Relaxed structures from a DFT study of MoF adsorbed on Mo(110) precovered with 10.7 F per nm²

They can include metastable forms and reference structures, such as a clean host or a free molecule. Learned potentials proposed many of the starting structures, and made any amorphous part.

A slab (F13Mo65), relaxed in rev-vdW-DF2 with the first 32 atoms held:
78
Lattice="10.9074 0 0 -3.6358 10.2836 0 0 0 22.5" pbc="T T F"
Mo 0 0 6
Mo 2.727 0 6
Mo 5.454 0 6
Mo 8.181 0 6
Mo -0.909 2.571 6
Mo 1.818 2.571 6
Mo 4.545 2.571 6
Mo 7.272 2.571 6
Mo -1.818 5.142 6
Mo 0.909 5.142 6
Mo 3.636 5.142 6
Mo 6.363 5.142 6
Mo -2.727 7.713 6
Mo 0 7.713 6
Mo 2.727 7.713 6
Mo 5.454 7.713 6
Mo 0.909 1.285 8.226
Mo 3.636 1.285 8.226
Mo 6.363 1.285 8.226
Mo 9.089 1.285 8.226
Mo 0 3.856 8.226
Mo 2.727 3.856 8.226
Mo 5.454 3.856 8.226
Mo 8.181 3.856 8.226
Mo -0.909 6.427 8.226
Mo 1.818 6.427 8.226
Mo 4.545 6.427 8.226
Mo 7.272 6.427 8.226
Mo -1.818 8.998 8.226
Mo 0.909 8.998 8.226
Mo 3.636 8.998 8.226
Mo 6.363 8.998 8.226
Mo 0.007 0.006 10.39
Mo 8.177 0.01 10.424
Mo 0.913 5.128 10.438
Mo 3.639 5.111 10.417
Mo 5.446 7.72 10.413
Mo -0.912 10.267 10.434
Mo 1.808 10.276 10.438
Mo 1.802 2.587 10.533
Mo 4.522 2.582 10.524
Mo 7.242 2.577 10.503
Mo 9.99 2.577 10.514
Mo 6.37 5.128 10.471
Mo 9.067 5.128 10.475
Mo -0.043 7.726 10.511
Mo 2.685 7.745 10.458
Mo 8.179 7.709 10.478
Mo 1.854 6.402 12.504
Mo 4.511 6.515 12.535
Mo 6.33 9.055 12.522
Mo 0.952 1.164 12.64
Mo 3.686 1.232 12.62
Mo 6.416 1.283 12.593
Mo 9.088 1.299 12.615
Mo -0.894 6.375 12.589
Mo 3.602 9.014 12.698
Mo -1.871 9.137 12.718
Mo -0.053 3.992 12.768
Mo 5.422 4.04 12.757
Mo 8.21 3.95 12.753
Mo 2.71 4.075 12.773
Mo 7.115 6.462 12.77
Mo 0.876 9.147 12.79
F 0.614 7.137 14.015
F -0.358 1.864 14.101
F 2.357 1.918 14.065
F 5.099 1.965 14.064
F 7.783 2.09 14.082
F -2.172 7.168 14.056
F 6.899 4.71 14.245
F 1.285 4.225 14.326
F 2.278 9.247 14.343
F -1.415 4.237 14.365
F 4.048 4.216 14.351
Mo 5.39 7.897 14.438
F -0.601 9.36 14.355
F 5.423 8.043 16.318

A slab (F13Mo65), relaxed in rev-vdW-DF2 with the first 32 atoms held:
78
Lattice="10.9074 0 0 -3.6358 10.2836 0 0 0 22.5" pbc="T T F"
Mo 0 0 6
Mo 2.727 0 6
Mo 5.454 0 6
Mo 8.181 0 6
Mo -0.909 2.571 6
Mo 1.818 2.571 6
Mo 4.545 2.571 6
Mo 7.272 2.571 6
Mo -1.818 5.142 6
Mo 0.909 5.142 6
Mo 3.636 5.142 6
Mo 6.363 5.142 6
Mo -2.727 7.713 6
Mo 0 7.713 6
Mo 2.727 7.713 6
Mo 5.454 7.713 6
Mo 0.909 1.285 8.226
Mo 3.636 1.285 8.226
Mo 6.363 1.285 8.226
Mo 9.089 1.285 8.226
Mo 0 3.856 8.226
Mo 2.727 3.856 8.226
Mo 5.454 3.856 8.226
Mo 8.181 3.856 8.226
Mo -0.909 6.427 8.226
Mo 1.818 6.427 8.226
Mo 4.545 6.427 8.226
Mo 7.272 6.427 8.226
Mo -1.818 8.998 8.226
Mo 0.909 8.998 8.226
Mo 3.636 8.998 8.226
Mo 6.363 8.998 8.226
Mo 0.003 0.009 10.389
Mo 4.53 2.57 10.438
Mo 9.983 2.562 10.434
Mo 3.606 5.134 10.417
Mo 9.086 5.131 10.438
Mo -2.717 7.713 10.424
Mo 5.464 7.708 10.414
Mo 7.299 2.536 10.511
Mo 1.838 2.561 10.532
Mo 0.927 5.125 10.524
Mo 6.408 5.113 10.458
Mo 0.016 7.687 10.503
Mo 2.712 7.715 10.471
Mo -0.901 10.278 10.513
Mo 1.812 10.259 10.475
Mo 4.542 10.281 10.479
Mo 5.418 3.882 12.504
Mo 4.639 6.425 12.535
Mo 6.428 8.988 12.523
Mo 0.781 1.287 12.639
Mo 6.307 1.282 12.59
Mo -0.067 3.887 12.62
Mo -0.929 6.478 12.592
Mo -1.805 9.001 12.614
Mo 9.238 1.283 12.717
Mo 7.298 6.402 12.699
Mo 3.78 1.281 12.768
Mo 2.939 3.913 12.774
Mo 8.333 3.876 12.79
Mo 2 6.458 12.757
Mo 3.722 8.863 12.772
Mo 0.988 9.058 12.752
F 6.524 2.958 14.016
F 1.885 0.29 14.097
F 7.48 0.341 14.058
F 1.022 2.863 14.064
F 0.159 5.467 14.063
F -0.624 8.036 14.082
F 2.143 8.076 14.245
F 3.555 2.621 14.327
F 7.96 5.231 14.343
F 4.472 0.08 14.363
F 9.024 2.553 14.354
F 2.63 5.223 14.351
Mo 5.646 7.717 14.437
F 5.768 7.81 16.317

A slab (F13Mo65), relaxed in rev-vdW-DF2 with the first 32 atoms held:
78
Lattice="10.9074 0 0 -3.6358 10.2836 0 0 0 22.5" pbc="T T F"
Mo 0 0 6
Mo 2.727 0 6
Mo 5.454 0 6
Mo 8.181 0 6
Mo -0.909 2.571 6
Mo 1.818 2.571 6
Mo 4.545 2.571 6
Mo 7.272 2.571 6
Mo -1.818 5.142 6
Mo 0.909 5.142 6
Mo 3.636 5.142 6
Mo 6.363 5.142 6
Mo -2.727 7.713 6
Mo 0 7.713 6
Mo 2.727 7.713 6
Mo 5.454 7.713 6
Mo 0.909 1.285 8.226
Mo 3.636 1.285 8.226
Mo 6.363 1.285 8.226
Mo 9.089 1.285 8.226
Mo 0 3.856 8.226
Mo 2.727 3.856 8.226
Mo 5.454 3.856 8.226
Mo 8.181 3.856 8.226
Mo -0.909 6.427 8.226
Mo 1.818 6.427 8.226
Mo 4.545 6.427 8.226
Mo 7.272 6.427 8.226
Mo -1.818 8.998 8.226
Mo 0.909 8.998 8.226
Mo 3.636 8.998 8.226
Mo 6.363 8.998 8.226
Mo 0.024 0.006 10.396
Mo 3.623 5.122 10.435
Mo 6.385 5.12 10.446
Mo -2.695 7.691 10.446
Mo 5.461 7.697 10.431
Mo 1.825 2.558 10.484
Mo 4.55 2.57 10.469
Mo 7.288 2.558 10.502
Mo 9.996 2.565 10.461
Mo -1.804 5.131 10.452
Mo 0.913 5.14 10.473
Mo 0.008 7.706 10.471
Mo 2.727 7.701 10.498
Mo -0.893 10.271 10.492
Mo 1.837 10.267 10.474
Mo 4.56 10.282 10.474
Mo 0.866 1.242 12.612
Mo 6.347 1.191 12.625
Mo 2.822 3.826 12.639
Mo 5.512 3.809 12.601
Mo 1.862 6.44 12.615
Mo 4.654 6.373 12.635
Mo -1.757 8.99 12.609
Mo 6.48 8.971 12.565
Mo 9.236 1.16 12.65
Mo 3.749 1.261 12.681
Mo 0.063 3.856 12.657
Mo 8.26 3.87 12.673
Mo -0.895 6.348 12.682
Mo 7.262 6.412 12.652
Mo 1.054 9.044 12.674
Mo 3.889 8.9 12.836
F 2.09 0.367 14.084
F 7.606 0.425 14.142
F 1.299 2.917 14.073
F 9.467 2.913 14.123
F 4.032 2.982 14.137
F 6.791 3.04 14.078
F 3.045 5.493 14.085
F -0.592 8.037 14.082
F 4.783 0.296 14.238
F 0.249 5.412 14.186
F 8.463 5.619 14.204
F 2.254 8.135 14.155
Mo 5.721 7.686 14.49
F 5.87 7.739 16.37

A slab (F13Mo65), relaxed in rev-vdW-DF2 with the first 32 atoms held:
78
Lattice="10.9074 0 0 -3.6358 10.2836 0 0 0 22.5" pbc="T T F"
Mo 0 0 6
Mo 2.727 0 6
Mo 5.454 0 6
Mo 8.181 0 6
Mo -0.909 2.571 6
Mo 1.818 2.571 6
Mo 4.545 2.571 6
Mo 7.272 2.571 6
Mo -1.818 5.142 6
Mo 0.909 5.142 6
Mo 3.636 5.142 6
Mo 6.363 5.142 6
Mo -2.727 7.713 6
Mo 0 7.713 6
Mo 2.727 7.713 6
Mo 5.454 7.713 6
Mo 0.909 1.285 8.226
Mo 3.636 1.285 8.226
Mo 6.363 1.285 8.226
Mo 9.089 1.285 8.226
Mo 0 3.856 8.226
Mo 2.727 3.856 8.226
Mo 5.454 3.856 8.226
Mo 8.181 3.856 8.226
Mo -0.909 6.427 8.226
Mo 1.818 6.427 8.226
Mo 4.545 6.427 8.226
Mo 7.272 6.427 8.226
Mo -1.818 8.998 8.226
Mo 0.909 8.998 8.226
Mo 3.636 8.998 8.226
Mo 6.363 8.998 8.226
Mo 8.159 0.002 10.411
Mo 10.903 0.008 10.417
Mo 1.837 2.593 10.438
Mo 7.251 2.588 10.422
Mo 9.967 2.606 10.423
Mo 5.434 7.684 10.421
Mo 5.428 0.02 10.485
Mo 4.534 2.571 10.504
Mo 0.909 5.145 10.487
Mo 3.638 5.14 10.506
Mo 6.364 5.141 10.476
Mo 9.076 5.157 10.485
Mo -2.719 7.719 10.481
Mo -0.012 7.724 10.482
Mo 2.727 7.714 10.483
Mo -0.911 10.279 10.482
Mo 6.274 9.072 12.52
Mo 6.388 1.226 12.615
Mo 0.781 1.348 12.551
Mo 8.974 1.365 12.606
Mo -0.041 3.884 12.621
Mo -0.935 6.532 12.644
Mo 7.233 6.511 12.644
Mo 3.592 8.988 12.617
Mo 3.461 1.25 12.731
Mo 2.604 3.772 12.676
Mo 8.142 3.817 12.706
Mo 5.531 3.906 12.671
Mo 1.785 6.488 12.659
Mo 4.619 6.52 12.701
Mo 0.821 8.983 12.692
Mo -1.993 9.205 12.82
F 5.14 2.136 14.008
F 4.135 4.738 14.007
F -1.315 4.706 14.1
F 1.414 4.778 14.097
F 3.308 7.333 14.136
F -2.185 7.38 14.113
F 2.413 9.92 14.112
F 0.554 7.319 14.16
F -0.353 9.863 14.224
F 2.679 2.411 14.3
F 6.883 4.049 14.327
F 5.978 6.636 14.315
Mo 10.568 0.18 14.43
F 10.31 0.31 16.297

A slab (F13Mo65), relaxed in rev-vdW-DF2 with the first 32 atoms held:
78
Lattice="10.9074 0 0 -3.6358 10.2836 0 0 0 22.5" pbc="T T F"
Mo 0 0 6
Mo 2.727 0 6
Mo 5.454 0 6
Mo 8.181 0 6
Mo -0.909 2.571 6
Mo 1.818 2.571 6
Mo 4.545 2.571 6
Mo 7.272 2.571 6
Mo -1.818 5.142 6
Mo 0.909 5.142 6
Mo 3.636 5.142 6
Mo 6.363 5.142 6
Mo -2.727 7.713 6
Mo 0 7.713 6
Mo 2.727 7.713 6
Mo 5.454 7.713 6
Mo 0.909 1.285 8.226
Mo 3.636 1.285 8.226
Mo 6.363 1.285 8.226
Mo 9.089 1.285 8.226
Mo 0 3.856 8.226
Mo 2.727 3.856 8.226
Mo 5.454 3.856 8.226
Mo 8.181 3.856 8.226
Mo -0.909 6.427 8.226
Mo 1.818 6.427 8.226
Mo 4.545 6.427 8.226
Mo 7.272 6.427 8.226
Mo -1.818 8.998 8.226
Mo 0.909 8.998 8.226
Mo 3.636 8.998 8.226
Mo 6.363 8.998 8.226
Mo 0.028 0.013 10.441
Mo 7.286 2.549 10.421
Mo 3.616 5.114 10.438
Mo 6.384 5.112 10.416
Mo 5.457 7.719 10.439
Mo 2.73 0.005 10.463
Mo -0.902 2.563 10.507
Mo 1.813 2.566 10.48
Mo 4.544 2.574 10.469
Mo -1.798 5.119 10.502
Mo 0.901 5.133 10.465
Mo -2.69 7.69 10.459
Mo -0.002 7.708 10.465
Mo 2.718 7.715 10.482
Mo 1.829 10.276 10.482
Mo 4.556 10.275 10.471
Mo 4.631 6.361 12.518
Mo 0.975 1.183 12.639
Mo 6.403 1.241 12.634
Mo 3.667 1.299 12.637
Mo 5.577 3.731 12.607
Mo 7.229 6.427 12.635
Mo 1.832 6.458 12.641
Mo 6.484 8.949 12.645
Mo 0.996 9.035 12.575
Mo 9.029 1.207 12.667
Mo 8.073 3.823 12.652
Mo 0.126 3.921 12.68
Mo 2.783 3.974 12.676
Mo -1.755 8.924 12.677
Mo -0.784 6.438 12.767
Mo 3.889 8.922 12.858
F 9.38 2.915 14.027
F 2.186 0.302 14.12
F 4.886 0.409 14.091
F 10.374 0.466 14.113
F 1.24 2.814 14.089
F 4.05 3.062 14.109
F 8.352 5.428 14.087
F 2.193 8.151 14.092
F 7.537 0.4 14.229
F -0.067 5.202 14.321
F 2.631 5.375 14.257
F -1.15 7.797 14.335
Mo 5.587 7.515 14.468
F 5.719 7.415 16.345

A slab (F12Mo64), relaxed in rev-vdW-DF2 with the first 32 atoms held:
76
Lattice="10.9074 0 0 -3.6358 10.2836 0 0 0 22.5" pbc="T T F"
Mo 0 0 6
Mo 2.727 0 6
Mo 5.454 0 6
Mo 8.181 0 6
Mo -0.909 2.571 6
Mo 1.818 2.571 6
Mo 4.545 2.571 6
Mo 7.272 2.571 6
Mo -1.818 5.142 6
Mo 0.909 5.142 6
Mo 3.636 5.142 6
Mo 6.363 5.142 6
Mo -2.727 7.713 6
Mo 0 7.713 6
Mo 2.727 7.713 6
Mo 5.454 7.713 6
Mo 0.909 1.285 8.226
Mo 3.636 1.285 8.226
Mo 6.363 1.285 8.226
Mo 9.089 1.285 8.226
Mo 0 3.856 8.226
Mo 2.727 3.856 8.226
Mo 5.454 3.856 8.226
Mo 8.181 3.856 8.226
Mo -0.909 6.427 8.226
Mo 1.818 6.427 8.226
Mo 4.545 6.427 8.226
Mo 7.272 6.427 8.226
Mo -1.818 8.998 8.226
Mo 0.909 8.998 8.226
Mo 3.636 8.998 8.226
Mo 6.363 8.998 8.226
Mo 9.987 2.547 10.446
Mo 4.533 2.578 10.433
Mo 9.09 5.129 10.431
Mo 3.617 5.158 10.415
Mo 2.711 7.713 10.447
Mo 5.46 7.704 10.426
Mo 8.181 7.697 10.417
Mo 1.798 10.271 10.445
Mo 7.263 10.268 10.408
Mo 7.295 2.55 10.51
Mo 1.843 2.555 10.536
Mo 0.93 5.125 10.539
Mo 6.405 5.125 10.459
Mo 4.531 10.282 10.469
Mo 0.015 7.695 10.554
Mo -0.891 10.277 10.55
Mo 5.388 3.93 12.508
Mo 4.595 6.489 12.52
Mo 6.445 8.926 12.543
Mo 6.293 1.308 12.604
Mo -0.053 3.894 12.613
Mo -0.956 6.437 12.595
Mo 7.263 6.396 12.615
Mo 3.691 9.023 12.567
Mo 9.257 1.212 12.708
Mo 0.789 1.276 12.673
Mo -1.934 8.99 12.657
Mo 3.825 1.275 12.782
Mo 2.96 3.905 12.8
Mo 8.32 3.882 12.758
Mo 2.03 6.483 12.817
Mo 1.075 9.016 12.796
F 6.531 2.993 13.998
F 7.494 0.345 14.06
F 0.951 2.833 14.097
F 0.139 5.442 14.072
F -0.869 7.954 14.1
F 1.783 0.223 14.153
F 9.04 2.559 14.294
F 7.938 5.31 14.293
F 3.482 2.567 14.352
F 2.662 5.206 14.379
F 1.692 7.773 14.392
F 0.718 10.278 14.385
